Relaxed crystal structures

Mn2RhPb3 (Cmmm), relaxed in r2SCAN:
{"group": "Cmmm", "cell": {"a": 5.738, "b": 9.657, "c": 4.801}, "sites": [["Mn", "4e", 0.25, 0.25, 0], ["Rh", "2a", 0, 0, 0], ["Pb", "2b", 0.5, 0, 0], ["Pb", "4j", 0, 0.1661, 0.5]]}
